Relaxed structures from a DFT study of gaseous Rh(acac)(C2H4); name: (acetylacetonato)(ethylene)rhodium

They can include metastable forms and fragments. An ion may have rearranged or come apart. Learned potentials proposed many of the starting structures.

The cation of Rh(acac)(C2H4) (7 C, 11 H, 2 O and 1 Rh atoms, charge +1, doublet), relaxed in ωB97X-D3(BJ):
21
pbc="F F F"
Rh -0.163 1.657 0.067
C -0.769 -2.256 -1.312
C -0.221 -1.145 -0.463
O -0.668 0.021 -0.819
C 0.668 -1.411 0.578
C 1.247 -0.457 1.434
C 2.192 -0.869 2.522
O 1.023 0.805 1.36
H -0.485 -2.082 -2.361
H -0.395 -3.235 -0.99
H -1.868 -2.245 -1.259
H 0.937 -2.453 0.742
H 3.156 -0.359 2.372
H 2.347 -1.954 2.544
H 1.791 -0.532 3.49
C -0.892 2.786 -1.704
C -1.943 2.642 -0.829
H -0.761 2.092 -2.54
H -0.309 3.715 -1.733
H -2.667 1.83 -0.954
H -2.219 3.452 -0.143

The anion of Rh(acac)(C2H4) (7 C, 11 H, 2 O and 1 Rh atoms, charge -1, doublet), relaxed in ωB97X-D3(BJ):
21
pbc="F F F"
Rh 0.26 0.244 -1.676
C -2.772 -0.574 1.588
C -1.415 -0.309 0.939
O -1.432 -0.155 -0.304
C -0.279 -0.262 1.787
C 1.055 -0.028 1.365
C 2.145 -0.014 2.435
O 1.448 0.173 0.192
H -3.212 -1.478 1.138
H -2.711 -0.705 2.679
H -3.447 0.267 1.36
H -0.445 -0.42 2.856
H 2.657 0.961 2.411
H 2.894 -0.784 2.192
H 1.756 -0.194 3.449
C -0.163 0.431 -3.653
C 1.264 0.601 -3.405
H -0.505 -0.486 -4.164
H -0.756 1.317 -3.942
H 1.954 -0.194 -3.738
H 1.703 1.608 -3.511
